Relaxed point defects in AgAu6Sc7O14 (R-3)

Each is one defect in a periodic cell, named by the atoms that it adds and removes. Nearby atoms may have rearranged, and its site needn't be the most stable one. Unless it was free, the lattice is the bulk crystal's, which may come from another functional.

O in place of one Sc atom (Ag4Au24O57Sc27, charge -4, atomic moments summing to 0.9 μB), relaxed in r2SCAN:
112
Lattice="0 9.8647 6.1119 8.5431 -4.9323 6.1119 8.5431 4.9323 -6.1119" pbc="T T T"
O 8.54 4.904 -4.033
Sc 9.748 3.496 -3.064
Sc 6.72 4.556 -3.062
Sc 9.146 6.659 -3.072
Sc 8.524 9.842 -3.051
O 7.918 3.144 -2.092
O 4.884 4.203 -2.063
O 10.372 5.27 -2.111
O 7.33 6.314 -2.103
O 9.751 8.424 -2.058
O 10.98 2.111 -2.044
Au 7.904 3.074 -0.054
Au 10.549 5.278 -0.095
Au 7.165 6.431 -0.09
Ag 8.474 0.085 -0.01
Au 5.495 1.015 -0.035
Au 14.049 1.027 -0.019
Au 2.43 2.083 -0.015
Au 10.962 2.082 -0.01
Au 4.864 4.227 -0.027
Au 13.462 4.206 -0.013
Au 9.791 8.446 -0.016
Au 6.669 9.506 -0.021
Au 9.147 11.619 -0.014
Ag 8.529 14.743 0.003
O 10.867 5.244 1.839
O 6.891 6.617 1.843
O 7.852 2.905 1.928
O 3.047 -1.097 2.041
O 5.481 0.984 2.002
O 14.044 1.013 2.015
O 10.966 2.049 2.013
O 2.411 2.091 2.01
O 16.49 3.154 2.039
O 4.837 4.234 1.997
O 13.502 4.196 2.024
O 1.806 5.266 2.047
O 9.817 8.507 2.003
O 6.655 9.504 2.005
O 12.177 10.576 2.038
O 9.193 11.627 2.01
O 6.067 12.701 2
O 11.595 -1.081 2.052
O 8.54 -0.044 2.122
O 4.188 7.401 2.138
O 12.822 7.374 2.081
Sc 7.327 11.228 2.934
Sc 6.728 -0.349 3.047
Sc 3.678 0.698 3.018
Sc 14.619 2.796 3.035
Sc 6.141 2.863 2.999
Sc 13.968 5.976 3.039
Sc 7.994 7.919 3.037
Sc 13.4 9.115 2.954
Sc 4.269 12.306 3.041
Sc 9.75 -1.401 3.061
Sc 12.192 0.705 3.06
Sc 9.114 1.822 3.06
Sc 3.066 3.843 3.054
Sc 11.533 3.847 3.06
Sc 5.528 5.959 3.096
Sc 10.828 6.913 3.066
Sc 2.444 7.018 3.081
Sc 4.906 9.098 3.058
Sc 12.806 12.3 3.05
Sc 10.335 10.131 3.186
O 8.954 6.146 3.265
O 4.24 2.419 3.966
O 12.854 2.415 3.999
O 14.663 7.736 4.041
O 8.461 9.981 3.979
O 5.492 10.92 4.036
O 11.001 -2.841 4.07
O 7.916 -1.785 4.097
O 4.873 -0.726 4.054
O 10.4 0.295 4.084
O 7.274 1.4 4.088
O 15.25 4.558 4.054
O 3.583 5.588 4.085
O 12.198 5.585 4.113
O 0.567 6.669 4.064
O 6.118 7.744 4.12
O 3.035 8.797 4.105
O 11.741 8.886 4.085
O 14.023 10.904 4.059
O 9.951 3.269 4.171
O 6.405 4.472 4.152
O 9.492 7.693 4.502
Au 7.938 -1.793 6.122
Au 10.385 0.324 6.118
Au 7.29 1.401 6.115
Ag 4.27 2.428 6.083
Ag 12.788 2.45 6.126
Au 9.836 3.436 6.145
Au 6.618 4.537 6.122
Au 3.623 5.61 6.118
Au 12.192 5.589 6.137
Au 6.132 7.732 6.144
Au 14.648 7.75 6.074
Au 3.037 8.787 6.127
Au 11.697 8.862 6.117
Au 9.259 7.027 6.316
O 7.31 1.378 8.152
O 9.77 3.506 8.179
O 6.743 4.584 8.152
O 12.19 5.603 8.177
O 6.111 7.72 8.181
O 9.133 6.634 8.274
Sc 7.925 3.152 9.132
Sc 10.366 5.247 9.207
Sc 7.315 6.303 9.23
O 8.532 4.874 10.151

O in place of one Au atom (Ag4Au23O57Sc28, charge -1), loosely relaxed in r2SCAN:
112
Lattice="0 9.8647 6.1119 8.5431 -4.9323 6.1119 8.5431 4.9323 -6.1119" pbc="T T T"
O 8.545 4.934 -3.997
Sc 4.272 2.461 -3.049
Sc 9.758 3.54 -3.037
Sc 6.737 4.578 -3.048
Sc 9.14 6.695 -3.026
O 10.977 2.096 -2.071
O 4.885 4.231 -2.052
O 7.928 3.142 -2.026
O 10.38 5.297 -2.016
O 7.294 6.351 -2.023
O 9.767 8.474 -2.049
Ag 8.515 -0.028 0.036
Au 5.52 1.037 0.044
Au 14.06 1.047 -0.024
Au 2.426 2.092 0.002
Au 10.97 2.082 -0.034
Au 7.944 3.152 0.009
Au 13.324 4.172 0.004
Au 4.876 4.268 -0.015
Au 10.383 5.308 0.022
Au 7.298 6.344 0.018
Ag 4.278 7.409 0.004
Ag 12.77 7.43 -0.01
Au 9.784 8.451 -0.011
Au 6.687 9.486 -0.001
Au 9.154 11.658 -0.008
O 3.019 -1.041 2.031
O 14.069 1.03 2.019
O 2.412 2.096 2.04
O 11.007 2.111 2.004
O 7.952 3.196 2.044
O 4.874 4.293 2.018
O 13.437 4.25 2.029
O 1.832 5.306 2.026
O 9.783 8.435 2.03
O 6.684 9.507 2.043
O 12.191 10.541 2.029
O 9.146 11.652 2.034
O 11.592 -1.067 2.054
O 5.52 1.026 2.094
O 16.488 3.159 2.056
O 10.376 5.298 2.059
O 7.322 6.339 2.059
O 4.29 7.419 2.124
O 12.814 7.405 2.104
O 6.106 12.681 2.054
O 8.535 -0.008 2.163
Sc 12.232 0.714 3.034
Sc 9.204 1.761 2.994
Sc 14.638 2.824 3.03
Sc 6.062 2.858 2.991
Sc 3.031 3.872 3.028
Sc 14.091 6.019 3.015
Sc 7.948 8.117 3.034
Sc 10.353 10.216 3.044
Sc 9.754 -1.394 3.095
Sc 3.671 0.712 3.086
Sc 11.63 3.881 3.052
Sc 8.553 4.934 3.098
Sc 5.488 6.021 3.092
Sc 11.018 7.042 3.076
Sc 2.453 7.052 3.054
Sc 13.417 9.149 3.078
Sc 4.873 9.159 3.101
Sc 7.329 11.257 3.055
Sc 6.728 -0.303 3.291
O 4.264 2.501 3.984
O 12.826 2.459 3.996
O 8.54 9.862 4.016
O 14.031 10.933 4.046
O 10.995 -2.834 4.073
O 7.968 -1.845 4.11
O 4.749 -0.788 4.08
O 10.417 0.384 4.072
O 7.429 1.667 4.076
O 9.806 3.532 4.053
O 15.246 4.546 4.076
O 6.702 4.592 4.064
O 3.652 5.62 4.071
O 12.218 5.621 4.084
O 0.638 6.716 4.069
O 9.153 6.71 4.072
O 6.137 7.774 4.105
O 14.66 7.791 4.088
O 3.026 8.829 4.078
O 11.568 8.827 4.087
O 5.503 10.935 4.103
O 6.718 0.759 5.027
Au 7.965 -1.846 6.141
Au 10.395 0.384 6.105
Au 9.798 3.505 6.087
Au 6.682 4.566 6.095
Au 3.658 5.603 6.106
Au 12.22 5.615 6.122
Au 9.153 6.72 6.108
Au 14.661 7.776 6.122
Au 3.013 8.826 6.111
Au 11.567 8.809 6.126
Au 6.135 7.79 6.153
O 9.798 3.513 8.118
O 6.674 4.577 8.123
O 9.17 6.729 8.14
O 7.324 1.409 8.223
O 12.225 5.635 8.166
O 6.123 7.803 8.193
Sc 8.507 0.049 9.121
Sc 7.927 3.141 9.087
Sc 7.327 6.33 9.14
Sc 4.274 7.397 9.092
Sc 10.346 5.284 9.15
O 8.541 4.924 10.089
Ag 8.533 4.928 12.211

O in place of one Au atom (Ag4Au23O57Sc28, charge -3), relaxed in r2SCAN:
112
Lattice="0 9.8647 6.1119 8.5431 -4.9323 6.1119 8.5431 4.9323 -6.1119" pbc="T T T"
O 8.537 4.907 -3.989
Sc 9.76 3.527 -3.005
Sc 6.736 4.559 -3.019
Sc 9.148 6.682 -3.016
O 10.988 2.08 -2.056
O 9.758 8.461 -2.067
O 7.924 3.123 -1.999
O 4.895 4.208 -2.015
O 10.383 5.268 -2.04
O 7.29 6.351 -2.05
Au 5.537 1.035 0.031
Au 14.072 1.045 -0.001
Au 2.393 2.073 -0.046
Au 10.991 2.077 -0.017
Au 4.91 4.226 0.043
Au 13.43 4.252 -0.039
Au 10.382 5.261 0.001
Au 7.308 6.362 -0.021
Au 9.744 8.461 -0.027
Au 6.69 9.479 -0.017
Au 9.171 11.649 -0.009
Ag 8.55 14.772 -0.004
Au 7.931 3.134 0.056
Ag 12.389 7.34 0.058
O 3.011 -1.121 2.031
O 14.072 1 2.033
O 2.332 2.074 1.964
O 11.018 2.079 2.014
O 16.489 3.15 2.026
O 13.437 4.239 1.998
O 1.822 5.312 2.018
O 10.424 5.303 2.045
O 7.348 6.371 2.001
O 9.806 8.426 2.019
O 6.702 9.51 2.023
O 12.24 10.552 2.04
O 9.151 11.654 2.029
O 11.629 -1.089 2.062
O 8.622 -0.086 2.051
O 5.514 0.977 2.051
O 7.994 3.18 2.078
O 4.904 4.267 2.07
O 4.293 7.407 2.109
O 6.118 12.678 2.059
O 12.797 7.41 2.221
Sc 3.688 0.715 2.923
Sc 3.081 3.836 2.94
Sc 12.225 0.7 3.047
Sc 9.111 1.721 3.038
Sc 14.638 2.817 2.991
Sc 11.613 3.846 3.034
Sc 8.552 4.91 2.996
Sc 5.519 5.962 3.035
Sc 14.093 6.013 2.98
Sc 7.964 8.101 3.037
Sc 10.382 10.213 2.982
Sc 4.298 -2.463 3.058
Sc 9.778 -1.413 3.094
Sc 6.768 -0.324 3.059
Sc 2.482 7.019 3.072
Sc 11.027 7.031 3.148
Sc 4.898 9.133 3.087
Sc 13.435 9.137 3.114
Sc 7.34 11.248 3.053
Sc 4.294 12.311 3.076
O 4.043 2.397 3.924
Sc 6.127 2.737 3.884
O 11.018 -2.865 4.046
O 4.866 -0.702 4.043
O 7.49 1.229 4.044
O 12.841 2.449 3.987
O 8.57 9.864 3.976
O 7.961 -1.829 4.078
O 10.444 0.338 4.075
O 9.798 3.516 4.05
O 15.241 4.519 4.061
O 6.828 4.777 4.098
O 3.674 5.585 4.065
O 12.233 5.566 4.092
O 0.658 6.699 4.074
O 9.157 6.712 4.054
O 6.154 7.777 4.063
O 14.692 7.761 4.106
O 3.051 8.812 4.074
O 11.556 8.864 4.105
O 5.525 10.919 4.087
O 14.052 10.942 4.082
O 6.005 2.692 5.741
Au 7.943 -1.797 6.105
Au 10.4 0.371 6.101
Ag 12.812 2.457 6.105
Au 9.801 3.492 6.082
Au 3.689 5.592 6.106
Au 12.234 5.591 6.123
Au 9.161 6.709 6.098
Au 6.14 7.751 6.111
Au 14.683 7.764 6.132
Au 3.034 8.785 6.109
Au 11.578 8.805 6.138
Ag 8.581 9.823 6.076
Au 6.839 4.813 6.187
O 9.817 3.484 8.119
O 9.205 6.708 8.147
O 7.35 1.381 8.241
O 6.694 4.576 8.218
O 12.25 5.624 8.162
O 6.104 7.729 8.158
Sc 8.524 0.024 9.13
Sc 7.942 3.121 9.081
Sc 10.368 5.257 9.128
Sc 7.352 6.312 9.125
O 8.584 4.907 10.102

O in place of one Au atom (Ag4Au23O57Sc28, charge -2, atomic moments summing to 0.9 μB), relaxed in r2SCAN:
112
Lattice="0 9.8647 6.1119 8.5431 -4.9323 6.1119 8.5431 4.9323 -6.1119" pbc="T T T"
O 8.533 4.897 -3.982
Sc 4.289 2.45 -3.028
Sc 9.754 3.514 -2.999
Sc 6.728 4.553 -3.009
Sc 9.147 6.673 -3.021
O 7.291 6.347 -2.051
O 9.767 8.452 -2.055
O 10.992 2.074 -2.045
O 7.922 3.118 -1.982
O 4.884 4.21 -1.991
O 10.386 5.26 -2.045
Au 5.537 1.05 0.043
Au 14.07 1.021 -0.006
Au 2.397 2.073 -0.041
Au 10.982 2.07 -0.004
Au 13.429 4.225 -0.035
Au 10.374 5.241 -0.008
Au 7.312 6.369 -0.025
Ag 12.448 7.189 0.031
Ag 4.28 7.391 -0.008
Au 9.78 8.448 -0.016
Au 6.699 9.48 -0.01
Au 9.167 11.642 -0.007
Ag 8.556 14.755 0.004
Au 7.911 3.13 0.077
Au 4.928 4.201 0.077
O 3.011 -1.133 2.03
O 14.064 0.992 2.032
O 2.35 2.078 1.974
O 10.986 2.079 2.029
O 16.494 3.145 2.031
O 13.441 4.236 2
O 1.842 5.29 2.03
O 10.437 5.3 2.032
O 7.347 6.385 1.995
O 9.81 8.42 2.028
O 6.703 9.505 2.033
O 12.23 10.554 2.028
O 9.148 11.644 2.034
O 11.622 -1.088 2.057
O 8.597 -0.057 2.083
O 5.524 1.033 2.072
O 7.92 3.165 2.113
O 4.956 4.194 2.127
O 4.297 7.404 2.108
O 6.113 12.674 2.059
O 12.809 7.385 2.17
Sc 3.678 0.693 2.916
Sc 8.575 4.925 2.948
Sc 14.64 2.808 2.988
Sc 3.075 3.824 2.99
Sc 11.618 3.842 3.038
Sc 5.521 5.979 3.028
Sc 14.098 6.001 3.013
Sc 13.441 9.13 3.043
Sc 10.381 10.208 2.998
Sc 9.773 -1.409 3.08
Sc 6.756 -0.31 3.093
Sc 12.217 0.7 3.052
Sc 9.095 1.728 3.096
Sc 2.48 7.018 3.073
Sc 11.039 7.031 3.141
Sc 7.967 8.107 3.051
Sc 4.895 9.136 3.092
Sc 7.337 11.246 3.056
Sc 6.112 2.8 3.626
O 11.003 -2.861 4.047
O 4.859 -0.717 4.046
O 4.068 2.357 3.957
O 12.84 2.447 3.987
O 9.795 3.534 4.048
O 8.571 9.861 3.994
O 7.959 -1.813 4.088
O 10.43 0.336 4.087
O 7.416 1.295 4.075
O 15.25 4.515 4.066
O 6.87 4.8 4.072
O 3.682 5.591 4.06
O 12.234 5.571 4.096
O 0.653 6.694 4.072
O 9.169 6.703 4.058
O 6.149 7.768 4.082
O 14.682 7.78 4.089
O 3.048 8.812 4.073
O 11.586 8.848 4.091
O 5.519 10.915 4.099
O 14.047 10.913 4.071
O 5.883 3.025 5.614
Au 7.948 -1.799 6.114
Au 10.418 0.354 6.115
Au 9.818 3.499 6.08
Au 6.909 4.808 6.121
Au 3.676 5.605 6.097
Au 12.24 5.594 6.127
Au 9.164 6.71 6.1
Au 6.139 7.759 6.126
Au 14.678 7.769 6.124
Au 3.032 8.779 6.108
Au 11.592 8.801 6.128
Ag 8.584 9.847 6.102
O 9.818 3.482 8.116
O 9.179 6.705 8.142
O 7.342 1.381 8.232
O 6.725 4.59 8.158
O 12.247 5.625 8.166
O 6.115 7.73 8.164
Sc 8.526 0.02 9.127
Sc 7.946 3.119 9.083
Sc 10.365 5.257 9.127
Sc 7.35 6.314 9.179
Sc 4.294 7.39 9.167
O 8.579 4.903 10.108

Ag in place of one O atom (Ag5Au24O55Sc28, charge +1), loosely relaxed in r2SCAN:
112
Lattice="0 9.8647 6.1119 8.5431 -4.9323 6.1119 8.5431 4.9323 -6.1119" pbc="T T T"
O 8.555 4.929 -4
Sc 6.747 4.571 -3.051
Sc 9.756 3.537 -3.044
Sc 9.15 6.68 -3.011
O 10.972 2.095 -2.06
O 4.888 4.235 -2.064
O 7.937 3.151 -1.996
O 10.413 5.293 -2.025
O 7.302 6.345 -2.028
O 9.759 8.473 -2.042
Au 14.055 1.029 -0.025
Au 2.435 2.096 0.005
Au 10.961 2.092 -0.03
Au 7.938 3.123 0.049
Au 13.249 4.144 -0.011
Au 4.86 4.28 -0.039
Au 10.394 5.312 0.004
Au 7.306 6.356 0.004
Ag 4.335 7.413 -0.01
Au 9.775 8.457 -0.006
Au 6.694 9.496 -0.004
Au 9.142 11.658 -0.011
Ag 8.548 14.72 -0.016
Ag 8.516 0.022 0.076
Au 5.552 1.054 0.053
O 11.573 -1.06 2.048
O 3.033 -1.047 2.031
O 14.081 1.03 2.013
O 2.419 2.108 2.04
O 10.998 2.118 2.007
O 16.505 3.127 2.044
O 13.435 4.244 2.013
O 4.829 4.338 1.99
O 1.819 5.316 2.032
O 10.381 5.302 2.036
O 7.314 6.365 2.04
O 9.773 8.442 2.03
O 6.69 9.526 2.039
O 12.177 10.536 2.032
O 9.142 11.654 2.033
O 6.111 12.683 2.049
O 5.597 1.025 2.123
O 7.937 3.132 2.115
O 4.266 7.449 2.105
O 12.827 7.404 2.089
O 8.471 0.049 2.251
Sc 5.981 2.932 2.857
Sc 12.257 0.708 3.02
Sc 9.276 1.767 3.009
Sc 14.649 2.814 3.038
Sc 8.557 4.981 3.02
Sc 14.08 6.02 3.036
Sc 11.017 7.055 3.046
Sc 7.945 8.14 3.048
Sc 10.337 10.211 3.044
Sc 12.776 12.296 3.001
Sc 12.819 -2.46 3.053
Sc 9.762 -1.397 3.111
Sc 3.667 0.721 3.05
Sc 3.002 3.893 3.058
Sc 11.654 3.899 3.051
Sc 5.464 6.08 3.063
Sc 2.447 7.068 3.074
Sc 13.402 9.14 3.104
Sc 4.867 9.191 3.075
Sc 7.328 11.267 3.07
Sc 6.684 -0.475 3.154
O 4.284 2.511 3.95
O 12.831 2.462 3.986
O 6.67 4.666 4.031
O 8.538 9.868 4.038
O 14.023 10.932 4.05
O 10.991 -2.815 4.08
O 7.962 -1.925 4.095
O 4.772 -0.773 4.059
O 10.449 0.384 4.069
O 9.837 3.576 4.053
O 15.249 4.548 4.067
O 3.645 5.64 4.074
O 12.223 5.635 4.075
O 0.61 6.721 4.058
O 9.148 6.7 4.059
O 6.12 7.806 4.091
O 14.68 7.78 4.076
O 3.033 8.849 4.082
O 11.557 8.819 4.086
O 5.494 10.95 4.113
Ag 7.661 2.784 5.247
Au 7.099 0.434 5.723
Au 8.022 -2.03 6.134
Au 10.391 0.398 6.108
Ag 4.452 2.457 6.078
Au 10.039 3.62 6.106
Au 6.477 4.932 6.11
Au 3.598 5.62 6.109
Au 12.246 5.654 6.114
Au 9.156 6.739 6.097
Au 6.114 7.843 6.125
Au 14.672 7.769 6.116
Au 3.022 8.835 6.113
Au 11.555 8.812 6.124
O 9.823 3.536 8.121
O 6.641 4.584 8.119
O 9.167 6.74 8.131
O 7.32 1.39 8.181
O 12.218 5.66 8.156
O 6.099 7.756 8.164
Sc 8.513 0.034 9.137
Sc 7.93 3.141 9.071
Sc 7.333 6.275 9.132
Sc 10.355 5.3 9.162
O 8.541 4.9 10.081

Ag in place of one O atom (Ag5Au24O55Sc28, charge +3), loosely relaxed in r2SCAN:
112
Lattice="0 9.8647 6.1119 8.5431 -4.9323 6.1119 8.5431 4.9323 -6.1119" pbc="T T T"
Sc 9.199 6.876 -2.874
Sc 6.517 4.542 -2.792
Sc 9.914 3.357 -2.715
O 7.952 3.213 -2.086
O 10.298 5.291 -2.086
O 7.365 6.298 -2.099
O 11.099 1.97 -1.966
O 4.745 4.213 -1.992
O 9.806 8.539 -2.005
Au 14.134 1.017 0.015
Au 5.501 1.063 -0.008
Au 2.512 2.156 0.022
Au 7.945 3.181 -0.013
Au 4.844 4.259 0.033
Au 13.375 4.258 -0.012
Au 10.354 5.291 -0.013
Au 7.332 6.327 -0.025
Ag 12.823 7.388 0.011
Au 9.812 8.383 0.024
Au 6.691 9.488 -0.001
Au 9.337 11.241 0.01
Au 11.004 2.052 0.051
Ag 8.527 13.645 0.62
O 5.479 1.049 2.023
O 7.924 3.164 2.026
O 13.43 4.241 2.028
O 4.904 4.276 2.047
O 1.847 5.31 2.05
O 10.389 5.275 2.03
O 7.319 6.348 2.018
O 9.797 8.387 2.045
O 6.686 9.515 2.038
O 2.955 -1.114 2.104
O 11.561 -1.068 2.051
O 8.527 0.018 2.125
O 14.091 0.973 2.057
O 2.372 2.132 2.051
O 10.93 2.119 2.059
O 16.506 3.209 2.082
O 4.275 7.425 2.138
O 12.823 7.385 2.135
O 12.247 10.539 2.057
O 9.227 11.656 2.086
O 6.09 12.738 2.092
Sc 3.657 0.719 3.01
Sc 12.156 0.732 2.999
Sc 14.624 2.823 3.02
Sc 3.102 3.908 3.026
Sc 8.542 4.932 3.04
Sc 10.391 10.137 3.02
Sc 7.333 11.234 3.037
Sc 9.731 -1.371 3.096
Sc 6.711 -0.329 3.079
Sc 9.115 1.768 3.1
Sc 6.079 2.831 3.058
Sc 11.598 3.856 3.073
Sc 5.506 6.026 3.083
Sc 14.024 5.99 3.095
Sc 11.007 7.004 3.101
Sc 2.468 7.057 3.095
Sc 7.945 8.104 3.052
Sc 13.431 9.124 3.107
Sc 4.874 9.151 3.123
O 12.835 2.438 3.993
O 4.242 2.454 3.996
O 8.556 9.87 3.997
O 10.979 -2.826 4.095
O 7.89 -1.732 4.116
O 4.826 -0.699 4.058
O 10.388 0.38 4.091
O 7.275 1.449 4.098
O 9.76 3.542 4.079
O 6.719 4.58 4.067
O 15.263 4.552 4.073
O 3.681 5.62 4.097
O 12.208 5.588 4.105
O 0.621 6.669 4.095
O 9.139 6.683 4.072
O 14.669 7.739 4.14
O 6.141 7.771 4.092
O 3.003 8.843 4.141
O 11.583 8.794 4.1
O 14.093 10.928 4.084
O 5.511 10.957 4.071
Ag 8.542 -3.752 5.803
Au 10.406 0.395 6.126
Au 7.278 1.514 6.134
Ag 12.812 2.487 6.122
Au 9.789 3.521 6.119
Au 6.693 4.562 6.106
Au 3.724 5.603 6.131
Au 12.219 5.602 6.136
Au 9.145 6.723 6.11
Au 6.119 7.784 6.118
Au 11.573 8.799 6.131
Ag 8.534 9.852 6.119
Au 7.801 -1.323 6.17
Au 14.583 7.752 6.169
Au 2.906 8.815 6.179
O 6.683 4.545 8.147
O 7.3 1.441 8.173
O 9.779 3.491 8.161
O 12.208 5.612 8.173
O 9.169 6.746 8.154
O 6.1 7.778 8.151
Sc 8.535 0.066 9.135
Sc 10.348 5.271 9.132
Sc 7.326 6.321 9.055
Sc 12.76 7.365 9.141
Sc 7.945 3.186 9.196
Sc 4.328 7.368 9.152
O 8.531 4.931 10.103

Ag in place of one O atom (Ag5Au24O55Sc28, charge -1), loosely relaxed in r2SCAN:
112
Lattice="0 9.8647 6.1119 8.5431 -4.9323 6.1119 8.5431 4.9323 -6.1119" pbc="T T T"
O 8.559 4.917 -4.004
Sc 6.762 4.566 -3.059
Sc 9.774 3.538 -3.026
Sc 9.139 6.68 -3.024
O 10.994 2.092 -2.076
O 4.911 4.222 -2.102
O 10.427 5.294 -2.061
O 9.737 8.48 -2.064
O 7.946 3.151 -1.995
O 7.299 6.339 -2.025
Au 4.937 4.283 -0.08
Au 5.569 1.01 0.023
Au 14.086 1.052 -0.046
Au 2.392 2.073 -0.045
Au 10.974 2.087 -0.037
Au 13.359 4.175 -0.03
Au 10.434 5.311 -0.009
Au 7.318 6.343 0.01
Au 9.589 8.509 -0.014
Au 6.693 9.503 0.002
Au 9.167 11.664 -0.008
Ag 8.552 0.013 0.101
Au 7.976 3.118 0.052
Ag 12.139 7.699 0.051
O 4.876 4.382 1.934
O 3.018 -1.089 1.989
O 11.591 -1.097 2.026
O 14.129 1.032 1.99
O 2.31 2.085 1.967
O 10.978 2.089 2.008
O 16.484 3.165 2.048
O 13.462 4.234 2.015
O 1.832 5.332 1.997
O 10.379 5.3 2.041
O 7.336 6.356 2.043
O 9.75 8.438 2.035
O 6.706 9.52 2.044
O 12.205 10.524 2.028
O 9.141 11.655 2.036
O 5.644 0.951 2.063
O 8.001 3.08 2.109
O 4.291 7.433 2.089
O 6.13 12.669 2.05
O 8.505 0.046 2.283
O 12.811 7.4 2.261
Sc 6.016 2.909 2.819
Sc 3.672 0.711 2.941
Sc 12.283 0.701 2.932
Sc 14.649 2.822 3.04
Sc 3 3.891 2.974
Sc 11.645 3.878 2.991
Sc 14.081 6.015 3.004
Sc 10.352 10.214 3.021
Sc 4.29 12.321 3.039
Sc 9.77 -1.403 3.104
Sc 9.269 1.748 3.143
Sc 8.552 4.929 3.056
Sc 5.494 6.039 3.088
Sc 11.017 7.031 3.118
Sc 2.469 7.059 3.051
Sc 7.95 8.123 3.063
Sc 13.425 9.124 3.122
Sc 4.882 9.164 3.055
Sc 7.342 11.259 3.084
Sc 6.707 -0.416 3.255
O 4.21 2.503 3.634
O 11.008 -2.839 4.043
O 4.774 -0.785 4.02
O 12.829 2.438 3.956
O 6.699 4.584 3.976
O 3.655 5.629 4.041
O 8.55 9.868 4.044
O 14.054 10.94 4.034
O 7.952 -1.892 4.095
O 10.586 0.31 4.057
O 9.835 3.562 4.052
O 15.253 4.553 4.08
O 12.217 5.563 4.083
O 0.649 6.712 4.065
O 9.131 6.684 4.075
O 6.126 7.786 4.09
O 14.723 7.766 4.099
O 3.041 8.839 4.051
O 11.534 8.851 4.094
O 5.498 10.931 4.09
Au 5.876 1.779 5.375
Ag 8.252 1.108 5.832
Au 7.934 -1.829 6.13
Au 10.696 0.286 6.097
Ag 12.865 2.507 6.078
Au 9.814 3.54 6.086
Au 6.619 4.513 6.054
Au 3.68 5.624 6.09
Au 12.224 5.599 6.108
Au 9.137 6.72 6.102
Au 6.141 7.78 6.13
Au 14.707 7.757 6.124
Au 3.015 8.803 6.078
Au 11.555 8.811 6.115
O 9.806 3.514 8.113
O 6.669 4.544 8.118
O 12.231 5.639 8.144
O 9.182 6.741 8.128
O 7.358 1.39 8.185
O 6.135 7.79 8.169
Sc 7.941 3.142 9.085
Sc 10.357 5.284 9.129
Sc 7.333 6.284 9.077
Sc 4.264 7.364 9.083
Sc 8.517 0.034 9.151
O 8.554 4.923 10.068
Ag 8.542 4.914 12.198

Ag in place of one O atom (Ag5Au24O55Sc28, charge -3), loosely relaxed in r2SCAN:
112
Lattice="0 9.8647 6.1119 8.5431 -4.9323 6.1119 8.5431 4.9323 -6.1119" pbc="T T T"
O 8.564 4.837 -3.832
Sc 9.141 6.686 -3.205
Sc 6.735 4.616 -3.043
Sc 9.733 3.543 -2.824
Sc 8.636 9.803 -2.598
O 11.065 2.103 -1.972
O 4.869 4.256 -2.029
O 10.439 5.359 -1.981
O 7.291 6.399 -2.028
O 9.916 8.274 -1.975
O 7.803 3.145 -1.947
Ag 8.795 13.496 -0.085
Ag 8.534 0.065 -0.007
Au 5.472 1.093 -0.024
Au 14.008 1.107 0.037
Au 2.472 2.135 -0.026
Au 11.007 2.119 0.05
Au 4.87 4.267 0.01
Au 13.425 4.293 -0.032
Au 10.416 5.331 0.043
Au 7.273 6.396 0.001
Ag 12.792 7.458 0.042
Au 6.61 9.586 -0.003
Au 9.198 10.855 -0.043
Au 7.879 3.176 0.06
Au 9.871 8.226 0.072
O 5.483 1.1 2.007
O 2.492 2.108 2.022
O 4.915 4.267 2.046
O 13.394 4.281 2.003
O 7.279 6.376 2.042
O 6.637 9.509 2.048
O 12.16 10.6 2.047
O 6.089 12.729 1.977
O 3.008 -1.034 2.084
O 11.602 -0.972 2.073
O 8.595 0.102 2.076
O 14.029 1.104 2.091
O 10.953 2.135 2.079
O 7.947 3.217 2.077
O 1.881 5.192 2.094
O 10.359 5.364 2.083
O 4.247 7.426 2.107
O 9.759 8.415 2.113
O 12.685 7.484 2.161
O 16.51 3.338 2.287
O 9.162 11.744 2.27
Sc 12.82 -2.415 3.022
Sc 6.752 -0.271 3.031
Sc 14.664 2.896 3.046
Sc 11.585 3.898 3.008
Sc 8.513 4.981 3.025
Sc 13.964 6.083 2.983
Sc 2.351 7.059 2.993
Sc 10.315 10.283 3.049
Sc 7.328 11.301 3.002
Sc 9.737 -1.326 3.083
Sc 3.671 0.731 3.063
Sc 12.219 0.776 3.108
Sc 6.119 2.811 3.103
Sc 3.1 3.84 3.052
Sc 5.439 6.026 3.076
Sc 7.895 8.144 3.056
Sc 4.828 9.173 3.102
Sc 13.391 9.223 3.101
Sc 9.104 1.788 3.158
Sc 10.949 7.102 3.214
O 14.715 7.793 3.917
O 11.015 -2.748 4.035
O 7.935 -1.591 4.018
O 4.317 2.465 4.041
O 12.805 2.553 4.025
O 9.759 3.599 4.027
O 15.144 4.729 4.046
O 8.486 9.857 4.017
O 4.896 -0.673 4.054
O 10.396 0.423 4.149
O 7.302 1.456 4.07
O 6.703 4.619 4.065
O 12.216 5.646 4.075
O 3.623 5.651 4.067
O 9.07 6.712 4.115
O 6.082 7.78 4.096
O 2.996 8.829 4.096
O 11.548 8.892 4.136
O 5.472 10.963 4.051
O 13.97 10.986 4.094
Au 9.848 3.603 6.027
Au 14.645 7.766 6.003
Au 8.288 -3.599 6.118
Ag 12.853 2.559 6.122
Au 6.615 4.688 6.092
Au 3.604 5.666 6.112
Au 12.225 5.665 6.118
Au 6.098 7.792 6.138
Au 3.043 8.821 6.148
Ag 7.813 -0.91 6.23
Au 10.402 0.362 6.185
Au 9.114 6.772 6.152
Au 11.583 8.895 6.159
Au 7.008 1.681 6.704
O 9.939 3.68 8.013
O 6.54 4.824 8.108
O 12.217 5.676 8.155
O 9.147 6.808 8.178
O 6.104 7.799 8.167
Sc 7.939 3.359 8.748
Sc 4.268 7.436 9.117
Sc 10.351 5.357 9.191
Sc 7.332 6.439 9.357
O 8.924 1.884 9.566
O 8.529 4.869 9.903
